Relaxed structures: P63mc CdSe(11-20) on Ia-3 In2O3(100)

2 cells of CdSe(11-20) on 1 of In2O3(100), with [1-10-1] along [001]; the film is strained by +1.8% and −4.3% in the plane and +1.6% along its normal. The learned potential PET-MAD placed the film on the substrate, for up to three pairs of terminations. DFT then relaxed up to 6 Å on each side of the interface, with the rest of the substrate held and the rest of the film rigid, and the same atoms of each slab alone.

The strained slab of P63mc CdSe(11-20) alone (44 Cd and 44 Se atoms), relaxed in r2SCAN+rVV10:
88
Lattice="10.1503 0 0 0 10.1503 0 0 0 35.84" pbc="T T F"
Se 3.867 1.427 6.77
Se 8.379 1.982 6.769
Se 8.943 6.503 6.768
Se 3.304 7.057 6.769
Cd 6.247 0.742 7.465
Cd 7.704 4.368 7.458
Cd 1.172 5.818 7.463
Cd 2.628 9.443 7.46
Cd 9.662 1.829 9.049
Cd 4.586 6.901 9.048
Cd 3.716 2.703 9.055
Cd 8.79 7.78 9.053
Se 1.324 3.815 9.157
Se 5.704 4.514 9.158
Se 6.399 8.89 9.158
Se 0.627 9.59 9.159
Se 3.881 1.259 11.297
Se 8.225 1.991 11.3
Se 8.957 6.335 11.297
Se 3.15 7.066 11.299
Cd 6.286 0.182 11.371
Cd 7.149 4.395 11.369
Cd 1.21 5.258 11.372
Cd 2.072 9.469 11.369
Cd 9.644 1.851 13.522
Cd 3.742 2.676 13.52
Se 1.346 3.754 13.521
Se 5.647 4.528 13.521
Cd 4.569 6.926 13.522
Cd 8.817 7.751 13.52
Se 6.421 8.829 13.521
Se 0.572 9.604 13.521
Cd 6.28 0.138 15.72
Se 3.884 1.217 15.72
Se 8.185 1.991 15.721
Cd 7.106 4.388 15.722
Cd 1.204 5.213 15.72
Se 8.959 6.292 15.72
Se 3.109 7.066 15.721
Cd 2.031 9.464 15.722
Cd 9.644 1.851 17.921
Cd 3.742 2.676 17.919
Se 1.346 3.754 17.92
Se 5.647 4.528 17.921
Cd 4.569 6.926 17.921
Cd 8.817 7.751 17.919
Se 6.421 8.829 17.92
Se 0.572 9.604 17.921
Cd 6.28 0.138 20.119
Se 3.884 1.217 20.12
Se 8.185 1.991 20.12
Cd 7.106 4.388 20.121
Cd 1.204 5.213 20.119
Se 8.959 6.292 20.12
Se 3.109 7.066 20.12
Cd 2.031 9.464 20.121
Cd 9.644 1.851 22.321
Cd 3.742 2.676 22.319
Se 1.346 3.754 22.32
Se 5.647 4.528 22.32
Cd 4.569 6.926 22.321
Cd 8.817 7.751 22.319
Se 6.421 8.829 22.32
Se 0.572 9.604 22.32
Cd 6.286 0.181 24.469
Se 3.882 1.26 24.542
Se 8.225 1.991 24.543
Cd 7.148 4.396 24.472
Cd 1.211 5.256 24.469
Se 8.957 6.335 24.542
Se 3.149 7.066 24.543
Cd 2.073 9.471 24.472
Se 1.324 3.814 26.685
Se 5.703 4.514 26.683
Se 6.399 8.889 26.685
Se 0.628 9.59 26.683
Cd 9.661 1.828 26.793
Cd 3.717 2.703 26.785
Cd 4.586 6.903 26.793
Cd 8.792 7.778 26.785
Cd 6.248 0.744 28.377
Cd 7.704 4.369 28.381
Cd 1.172 5.819 28.377
Cd 2.629 9.444 28.381
Se 3.869 1.428 29.072
Se 8.379 1.984 29.072
Se 8.944 6.503 29.072
Se 3.304 7.06 29.072

The interface (44 Cd, 64 In, 96 O and 44 Se atoms), relaxed in r2SCAN+rVV10:
248
Lattice="10.1503 0 0 0 10.1503 0 0 0 60.48" pbc="T T F"
O 6.409 3.886 7.799
O 8.836 6.259 7.799
In 5.575 2.577 9.007
In 7.619 5.078 9.031
In 9.663 7.572 9.008
In 2.544 0 9.56
O 3.721 1.761 9.702
O 1.368 8.387 9.699
O 8.963 3.626 10.042
O 6.267 6.527 10.039
O 6.556 1.081 10.066
O 8.681 9.07 10.062
O 1.162 1.143 10.546
O 6.185 3.774 10.649
O 9.039 6.376 10.646
O 3.92 9.009 10.552
In 7.704 2.471 11.311
In 7.526 7.684 11.309
In 5.189 0.315 11.413
In 10.041 9.839 11.413
In 2.545 2.448 11.463
In 9.93 4.764 11.494
In 5.3 5.39 11.491
In 2.536 7.704 11.464
O 3.901 3.886 12.327
O 1.177 6.267 12.329
O 9.044 1.218 12.413
O 6.186 8.935 12.413
O 3.561 1.08 12.718
O 1.169 3.529 12.666
O 3.909 6.622 12.667
O 1.516 9.072 12.718
O 8.54 3.906 12.846
O 6.691 6.246 12.844
O 6.309 1.545 12.87
O 8.921 8.608 12.87
In 7.613 0.001 13.629
In 2.538 5.075 13.575
In 4.769 2.532 13.932
In 9.796 2.534 13.949
In 0.306 7.62 13.933
In 5.43 7.617 13.948
In 2.538 0 14.292
In 7.613 5.076 14.322
O 8.582 1.111 15.141
O 1.201 1.568 15.051
O 6.276 3.507 15.051
O 3.507 3.964 15.141
O 1.568 6.186 15.141
O 8.949 6.643 15.051
O 3.874 8.582 15.051
O 6.643 9.04 15.141
O 3.964 1.201 15.508
O 9.04 3.874 15.508
O 6.186 6.276 15.508
O 1.111 8.949 15.508
In 0 0.34 16.477
In 2.538 2.538 16.477
In 7.613 2.538 16.477
In 5.075 4.735 16.477
In 0 5.415 16.477
In 2.538 7.613 16.477
In 7.613 7.613 16.477
In 5.075 9.81 16.477
O 6.186 1.201 17.447
O 1.111 3.874 17.447
O 3.964 6.276 17.447
O 9.04 8.949 17.447
O 1.568 1.111 17.814
O 6.643 3.964 17.814
O 8.582 6.186 17.814
O 3.507 9.04 17.814
O 8.949 1.568 17.904
O 3.874 3.507 17.904
O 1.201 6.643 17.904
O 6.276 8.582 17.904
In 7.613 0 18.675
In 2.538 5.075 18.675
In 0.34 2.538 19.015
In 5.415 2.538 19.015
In 4.735 7.613 19.015
In 9.81 7.613 19.015
In 2.538 0 19.355
In 7.613 5.075 19.355
O 3.874 1.568 20.126
O 8.949 3.507 20.126
O 6.276 6.643 20.126
O 1.201 8.582 20.126
O 6.643 1.111 20.216
O 1.568 3.964 20.216
O 3.507 6.186 20.216
O 8.582 9.04 20.216
O 1.111 1.201 20.583
O 6.186 3.874 20.583
O 9.04 6.276 20.583
O 3.964 8.949 20.583
In 5.075 0.34 21.552
In 2.538 2.538 21.552
In 7.613 2.538 21.552
In 0 4.735 21.552
In 5.075 5.415 21.552
In 2.538 7.613 21.552
In 7.613 7.613 21.552
In 0 9.81 21.552
O 9.04 1.201 22.522
O 3.964 3.874 22.522
O 1.111 6.276 22.522
O 6.186 8.949 22.522
O 3.507 1.111 22.889
O 8.582 3.964 22.889
O 6.643 6.186 22.889
O 1.568 9.04 22.889
O 6.276 1.568 22.979
O 1.201 3.507 22.979
O 3.874 6.643 22.979
O 8.949 8.582 22.979
In 2.55 5.061 23.706
In 7.604 10.138 23.733
In 4.725 2.508 24.095
In 9.853 2.508 24.078
In 0.339 7.627 24.085
In 5.388 7.615 24.124
In 2.514 0.005 24.435
In 7.611 5.112 24.453
O 8.65 1.071 25.228
O 1.223 1.56 25.209
O 3.482 3.897 25.233
O 1.602 6.221 25.157
O 3.832 8.587 25.243
O 6.244 3.556 25.302
O 6.599 9.035 25.251
O 8.955 6.671 25.368
O 3.975 1.156 25.636
O 8.988 3.888 25.641
O 1.052 8.962 25.648
O 6.25 6.276 25.742
In 0.172 5.317 26.445
In 7.609 2.418 26.467
In 4.91 4.763 26.547
In 7.642 7.808 26.635
In 0.019 0.35 26.686
In 2.673 2.441 26.714
In 2.426 7.662 26.669
In 5.005 9.77 26.697
O 6.258 1.153 27.331
O 1.199 3.769 27.396
O 3.878 6.309 27.398
O 8.843 9.185 27.668
O 1.05 6.556 27.832
O 1.607 1.038 27.969
O 8.902 1.811 28.041
O 3.976 3.616 28.103
O 6.243 8.534 28.085
O 3.543 8.903 28.138
In 7.473 0.227 28.775
In 2.35 5.131 28.776
In 4.809 7.338 29.046
In 0.44 2.501 29.053
Cd 2.39 9.764 29.705
O 0.994 4.163 30.087
O 3.722 5.953 30.129
Cd 4.999 3.875 30.226
Se 6.905 5.857 30.209
Se 5.987 1.331 30.59
Se 0.788 7.39 30.564
Cd 9.448 5.274 30.911
Se 0.762 0.956 31.138
Cd 9.609 8.957 31.906
Cd 2.667 6.475 32.221
Se 4.084 8.697 32.275
Cd 6.254 7.215 32.524
Se 3.548 4.029 32.632
Cd 7.25 1.672 32.864
Se 9.035 3.635 32.933
Cd 1.357 2.719 33.032
Se 7.774 9.269 33.502
Cd 3.916 9.826 34.736
Se 0.947 6.741 34.756
Se 6.501 6.027 34.903
Se 1.548 0.899 34.973
Se 5.698 1.67 35.003
Cd 4.727 4.088 34.997
Cd 9.003 5.179 35.097
Cd 9.958 9.068 35.134
Cd 7.224 1.58 37.133
Cd 1.323 2.405 37.13
Se 9.077 3.484 37.131
Se 3.227 4.258 37.132
Cd 2.149 6.655 37.133
Cd 6.398 7.48 37.13
Se 4.002 8.559 37.131
Se 8.303 9.333 37.132
Se 1.464 0.946 39.331
Se 5.765 1.72 39.331
Cd 4.687 4.118 39.332
Cd 8.935 4.942 39.33
Se 6.539 6.021 39.331
Se 0.69 6.795 39.331
Cd 9.762 9.193 39.332
Cd 3.86 10.018 39.33
Cd 7.224 1.58 41.532
Cd 1.323 2.405 41.53
Se 9.077 3.484 41.531
Se 3.227 4.258 41.531
Cd 2.149 6.655 41.532
Cd 6.398 7.48 41.53
Se 4.002 8.559 41.531
Se 8.303 9.333 41.531
Se 1.464 0.946 43.73
Se 5.765 1.72 43.731
Cd 4.687 4.118 43.731
Cd 8.935 4.942 43.729
Se 6.539 6.021 43.73
Se 0.69 6.795 43.731
Cd 9.762 9.193 43.731
Cd 3.86 10.018 43.729
Cd 7.224 1.58 45.931
Cd 1.323 2.405 45.929
Se 9.077 3.484 45.93
Se 3.227 4.258 45.93
Cd 2.149 6.655 45.931
Cd 6.398 7.48 45.929
Se 4.002 8.559 45.93
Se 8.303 9.333 45.93
Cd 4.729 4.125 48.082
Cd 8.942 4.985 48.08
Cd 9.804 9.2 48.082
Cd 3.867 10.06 48.08
Se 1.463 0.989 48.153
Se 5.805 1.721 48.153
Se 6.538 6.064 48.153
Se 0.73 6.796 48.153
Se 9.055 3.543 50.296
Se 3.283 4.244 50.294
Se 3.98 8.619 50.296
Se 8.358 9.319 50.294
Cd 7.241 1.557 50.403
Cd 1.298 2.432 50.396
Cd 2.166 6.633 50.403
Cd 6.373 7.507 50.396
Cd 3.828 0.474 51.988
Cd 5.285 4.099 51.992
Cd 8.903 5.549 51.988
Cd 0.209 9.174 51.992
Se 1.45 1.158 52.682
Se 5.959 1.714 52.683
Se 6.525 6.233 52.682
Se 0.884 6.789 52.683
